Relaxed structures: Fm-3m NaCl(100) on P4/nmm LaOBr(001)

9 cells of NaCl(100) on 8 of LaOBr(001), with [01-1] along [110]; the film is strained by −0.5% and −0.5% in the plane and +0.4% along its normal. The learned potential PET-MAD placed the film on the substrate, for up to three pairs of terminations. DFT then relaxed up to 6 Å on each side of the interface, with the rest of the substrate held and the rest of the film rigid, and the same atoms of each slab alone.

The interface (48 Br, 63 Cl, 48 La, 63 Na and 48 O atoms), relaxed in r2SCAN+rVV10:
270
Lattice="8.2866 8.2866 0 -8.2866 8.2866 0 0 0 53.76" pbc="T T F"
Br -2.073 4.146 6.74
Br 2.07 4.146 6.74
Br -6.216 8.29 6.74
Br -2.073 8.29 6.74
Br 2.07 8.29 6.74
Br 6.213 8.29 6.74
Br -2.073 12.433 6.74
Br 2.07 12.433 6.74
La 0.003 2.072 8.329
La -4.14 6.215 8.329
La 0.003 6.215 8.329
La 4.147 6.215 8.329
La -4.14 10.358 8.329
La 0.003 10.358 8.329
La 4.147 10.358 8.329
La 0.003 14.502 8.329
O -2.067 2.072 9.523
O -4.136 4.145 9.525
O 0.007 4.145 9.525
O -6.21 6.216 9.523
O -2.067 6.216 9.523
O 2.076 6.216 9.523
O -8.28 8.289 9.525
O -4.136 8.289 9.525
O 0.007 8.289 9.525
O 4.15 8.289 9.525
O -6.21 10.359 9.523
O -2.067 10.359 9.523
O 2.076 10.359 9.523
O -4.136 12.432 9.525
O 0.007 12.432 9.525
O -2.067 14.502 9.523
La -2.071 4.146 10.726
La 2.073 4.146 10.726
La -6.214 8.289 10.726
La -2.071 8.289 10.726
La 2.073 8.289 10.726
La 6.216 8.289 10.726
La -2.071 12.433 10.726
La 2.073 12.433 10.726
Br 0 2.072 12.218
Br -4.143 6.215 12.218
Br 0 6.215 12.218
Br 4.143 6.215 12.218
Br -4.143 10.358 12.218
Br 0 10.358 12.218
Br 4.143 10.358 12.218
Br 0 14.502 12.218
Br -2.072 4.143 14.243
Br 2.072 4.143 14.243
Br -6.215 8.287 14.243
Br -2.072 8.287 14.243
Br 2.072 8.287 14.243
Br 6.215 8.287 14.243
Br -2.072 12.43 14.243
Br 2.072 12.43 14.243
La 0 2.072 15.736
La -4.143 6.215 15.736
La 0 6.215 15.736
La 4.143 6.215 15.736
La -4.143 10.358 15.736
La 0 10.358 15.736
La 4.143 10.358 15.736
La 0 14.502 15.736
O 0 0 16.931
O -2.072 2.072 16.931
O 2.072 2.072 16.931
O -4.143 4.143 16.931
O 0 4.143 16.931
O 4.143 4.143 16.931
O -6.215 6.215 16.931
O -2.072 6.215 16.931
O 2.072 6.215 16.931
O 6.215 6.215 16.931
O -4.143 8.287 16.931
O 0 8.287 16.931
O 4.143 8.287 16.931
O -2.072 10.358 16.931
O 2.072 10.358 16.931
O 0 12.43 16.931
La -2.072 4.143 18.125
La 2.072 4.143 18.125
La -6.215 8.287 18.125
La -2.072 8.287 18.125
La 2.072 8.287 18.125
La 6.215 8.287 18.125
La -2.072 12.43 18.125
La 2.072 12.43 18.125
Br 0 2.072 19.619
Br -4.143 6.215 19.619
Br 0 6.215 19.619
Br 4.143 6.215 19.619
Br -4.143 10.358 19.619
Br 0 10.358 19.619
Br 4.143 10.358 19.619
Br 0 14.502 19.619
Br -2.072 4.143 21.644
Br 2.072 4.143 21.644
Br -6.215 8.287 21.644
Br -2.072 8.287 21.644
Br 2.072 8.287 21.644
Br 6.215 8.287 21.644
Br -2.072 12.43 21.644
Br 2.072 12.43 21.644
La 0 2.072 23.131
La -4.144 6.215 23.136
La 0.001 6.215 23.124
La 4.142 6.217 23.121
La -4.144 10.358 23.131
La 0.001 10.359 23.125
La 4.143 10.358 23.125
La 0 14.503 23.131
O -2.069 2.073 24.316
O -4.145 4.148 24.326
O -0.001 4.141 24.317
O -6.214 6.219 24.344
O -2.076 6.217 24.326
O 2.07 6.212 24.301
O -8.281 8.286 24.335
O -4.147 8.287 24.344
O -0.005 8.288 24.309
O 4.146 8.288 24.3
O -6.214 10.353 24.336
O -2.074 10.357 24.321
O 2.07 10.364 24.309
O -4.144 12.426 24.314
O 0.002 12.433 24.321
O -2.068 14.502 24.313
La -2.069 4.141 25.509
La 2.072 4.151 25.51
La -6.218 8.29 25.519
La -2.062 8.289 25.509
La 2.074 8.285 25.508
La 6.207 8.287 25.51
La -2.074 12.433 25.506
La 2.07 12.421 25.512
Br 0.045 6.233 27.046
Br 4.119 6.243 27.021
Br 4.126 10.314 27.041
Br -0.032 2.1 27.087
Br -4.117 6.185 27.123
Br 0.026 10.336 27.055
Br -4.122 10.407 27.105
Br -0.05 14.481 27.101
Cl 1.835 8.466 30.094
Cl 1.837 2.973 30.22
Cl 7.326 8.465 30.212
Na -0.924 2.937 30.348
Na -3.707 5.72 30.342
Cl -3.691 8.465 30.28
Na -0.929 8.476 30.345
Na 4.578 8.477 30.348
Na -3.705 11.223 30.34
Na 1.822 11.227 30.341
Cl -0.959 11.257 30.338
Na -0.924 14.004 30.339
Cl 1.836 13.986 30.27
Cl -0.964 5.694 30.363
Na 1.82 5.722 30.352
Cl 4.604 5.693 30.405
Na -6.466 8.477 30.369
Cl 4.604 11.262 30.373
Cl -0.923 2.935 33.108
Na 1.829 2.96 33.066
Cl -3.71 5.721 33.121
Na -0.95 5.705 33.107
Cl 1.819 5.723 33.101
Na 4.594 5.704 33.122
Cl -6.47 8.479 33.091
Na -3.694 8.471 33.079
Cl -0.923 8.476 33.095
Na 1.826 8.473 33.053
Cl 4.576 8.477 33.101
Na 7.337 8.47 33.065
Cl -3.711 11.223 33.115
Na -0.949 11.246 33.099
Cl 1.82 11.221 33.095
Na 4.592 11.247 33.111
Cl -0.925 14.009 33.112
Na 1.827 13.991 33.076
Na -0.939 2.95 35.889
Cl 1.823 2.95 35.889
Na -3.701 5.712 35.889
Cl -0.939 5.712 35.889
Na 1.824 5.712 35.889
Cl 4.586 5.712 35.889
Na -6.463 8.474 35.889
Cl -3.701 8.474 35.889
Na -0.939 8.474 35.889
Cl 1.824 8.474 35.889
Na 4.586 8.474 35.889
Cl 7.348 8.474 35.889
Na -3.701 11.236 35.889
Cl -0.939 11.236 35.889
Na 1.823 11.236 35.889
Cl 4.586 11.236 35.889
Na -0.939 13.999 35.889
Cl 1.824 13.999 35.889
Cl -0.939 2.95 38.677
Na 1.823 2.95 38.677
Cl -3.701 5.712 38.677
Na -0.939 5.712 38.677
Cl 1.824 5.712 38.677
Na 4.586 5.712 38.677
Cl -6.463 8.474 38.677
Na -3.701 8.474 38.677
Cl -0.939 8.474 38.677
Na 1.824 8.474 38.677
Cl 4.586 8.474 38.677
Na 7.348 8.474 38.677
Cl -3.701 11.236 38.677
Na -0.939 11.236 38.677
Cl 1.823 11.236 38.677
Na 4.586 11.236 38.677
Cl -0.939 13.999 38.677
Na 1.824 13.999 38.677
Na -0.939 2.95 41.465
Cl 1.823 2.95 41.465
Na -3.701 5.712 41.465
Cl -0.939 5.712 41.465
Na 1.824 5.712 41.465
Cl 4.586 5.712 41.465
Na -6.463 8.474 41.465
Cl -3.701 8.474 41.465
Na -0.939 8.474 41.465
Cl 1.824 8.474 41.465
Na 4.586 8.474 41.465
Cl 7.348 8.474 41.465
Na -3.701 11.236 41.465
Cl -0.939 11.236 41.465
Na 1.823 11.236 41.465
Cl 4.586 11.236 41.465
Na -0.939 13.999 41.465
Cl 1.824 13.999 41.465
Cl -0.935 2.951 44.239
Cl -3.697 5.713 44.239
Cl 1.828 5.713 44.239
Cl -6.459 8.475 44.239
Cl -0.935 8.475 44.239
Cl 4.59 8.475 44.239
Cl -3.697 11.238 44.239
Cl 1.828 11.238 44.239
Cl -0.935 14 44.239
Na 1.836 2.957 44.269
Na -0.926 5.719 44.269
Na 4.598 5.719 44.269
Na -3.689 8.481 44.269
Na 1.836 8.481 44.269
Na 7.36 8.481 44.269
Na -0.926 11.243 44.269
Na 4.598 11.243 44.269
Na 1.836 14.005 44.269
Na -0.933 2.952 46.983
Na -3.696 5.715 46.983
Na 1.829 5.715 46.983
Na -6.458 8.477 46.983
Na -0.934 8.477 46.983
Na 4.591 8.477 46.983
Na -3.696 11.239 46.983
Na 1.829 11.239 46.983
Na -0.934 14.001 46.983
Cl 1.828 2.95 47.091
Cl -0.934 5.713 47.091
Cl 4.591 5.713 47.091
Cl -3.696 8.475 47.091
Cl 1.828 8.475 47.091
Cl 7.353 8.475 47.091
Cl -0.934 11.237 47.091
Cl 4.59 11.237 47.091
Cl 1.828 13.999 47.091

The strained slab of Fm-3m NaCl(100) alone (63 Cl and 63 Na atoms), relaxed in r2SCAN+rVV10:
126
Lattice="8.2866 8.2866 0 -8.2866 8.2866 0 0 0 30.24" pbc="T T F"
Cl 1.825 2.954 6.716
Cl -0.941 5.715 6.715
Cl 4.586 5.715 6.706
Cl -3.698 8.478 6.72
Cl 1.82 8.479 6.712
Cl 7.345 8.483 6.712
Cl -0.939 11.24 6.724
Cl 4.58 11.244 6.713
Cl 1.819 14.003 6.714
Na -0.939 2.957 6.821
Na -3.71 5.72 6.822
Na 1.823 5.717 6.819
Na -6.465 8.48 6.822
Na -0.943 8.476 6.828
Na 4.581 8.483 6.822
Na -3.7 11.242 6.823
Na 1.821 11.241 6.824
Na -0.943 14.006 6.82
Na 1.816 2.962 9.528
Na -0.944 5.72 9.524
Na 4.582 5.713 9.517
Na -3.708 8.479 9.521
Na 1.82 8.48 9.522
Na 7.346 8.481 9.521
Na -0.935 11.241 9.52
Na 4.583 11.241 9.525
Na 1.819 14.006 9.523
Cl -0.945 2.955 9.56
Cl -3.706 5.717 9.558
Cl 1.819 5.718 9.557
Cl -6.467 8.48 9.56
Cl -0.942 8.479 9.561
Cl 4.581 8.475 9.557
Cl -3.705 11.239 9.56
Cl 1.823 11.241 9.562
Cl -0.944 14.003 9.556
Na -0.947 2.953 12.332
Cl 1.815 2.953 12.332
Na -3.709 5.716 12.332
Cl -0.947 5.716 12.332
Na 1.815 5.716 12.332
Cl 4.578 5.716 12.332
Na -6.471 8.478 12.332
Cl -3.709 8.478 12.332
Na -0.947 8.478 12.332
Cl 1.815 8.478 12.332
Na 4.578 8.478 12.332
Cl 7.34 8.478 12.332
Na -3.709 11.24 12.332
Cl -0.947 11.24 12.332
Na 1.815 11.24 12.332
Cl 4.578 11.24 12.332
Na -0.947 14.002 12.332
Cl 1.815 14.002 12.332
Cl -0.947 2.953 15.12
Na 1.815 2.953 15.12
Cl -3.709 5.716 15.12
Na -0.947 5.716 15.12
Cl 1.815 5.716 15.12
Na 4.578 5.716 15.12
Cl -6.471 8.478 15.12
Na -3.709 8.478 15.12
Cl -0.947 8.478 15.12
Na 1.815 8.478 15.12
Cl 4.578 8.478 15.12
Na 7.34 8.478 15.12
Cl -3.709 11.24 15.12
Na -0.947 11.24 15.12
Cl 1.815 11.24 15.12
Na 4.578 11.24 15.12
Cl -0.947 14.002 15.12
Na 1.815 14.002 15.12
Na -0.947 2.953 17.908
Cl 1.815 2.953 17.908
Na -3.709 5.716 17.908
Cl -0.947 5.716 17.908
Na 1.815 5.716 17.908
Cl 4.578 5.716 17.908
Na -6.471 8.478 17.908
Cl -3.709 8.478 17.908
Na -0.947 8.478 17.908
Cl 1.815 8.478 17.908
Na 4.578 8.478 17.908
Cl 7.34 8.478 17.908
Na -3.709 11.24 17.908
Cl -0.947 11.24 17.908
Na 1.815 11.24 17.908
Cl 4.578 11.24 17.908
Na -0.947 14.002 17.908
Cl 1.815 14.002 17.908
Cl -0.943 2.954 20.682
Na 1.828 2.96 20.712
Cl -3.705 5.717 20.682
Na -0.935 5.722 20.712
Cl 1.82 5.717 20.682
Na 4.59 5.722 20.712
Cl -6.467 8.479 20.682
Na -3.697 8.485 20.712
Cl -0.943 8.479 20.682
Na 1.828 8.485 20.712
Cl 4.582 8.479 20.682
Na 7.352 8.485 20.712
Cl -3.705 11.241 20.682
Na -0.934 11.247 20.712
Cl 1.82 11.241 20.682
Na 4.59 11.247 20.712
Cl -0.943 14.003 20.682
Na 1.828 14.009 20.712
Na -0.942 2.956 23.426
Na -3.704 5.718 23.426
Na 1.821 5.718 23.426
Na -6.466 8.48 23.426
Na -0.942 8.48 23.426
Na 4.583 8.48 23.426
Na -3.704 11.242 23.426
Na 1.821 11.242 23.426
Na -0.942 14.005 23.426
Cl 1.82 2.954 23.534
Cl -0.942 5.716 23.534
Cl 4.582 5.716 23.534
Cl -3.704 8.478 23.534
Cl 1.82 8.478 23.534
Cl 7.345 8.478 23.534
Cl -0.942 11.241 23.534
Cl 4.582 11.241 23.534
Cl 1.82 14.003 23.534
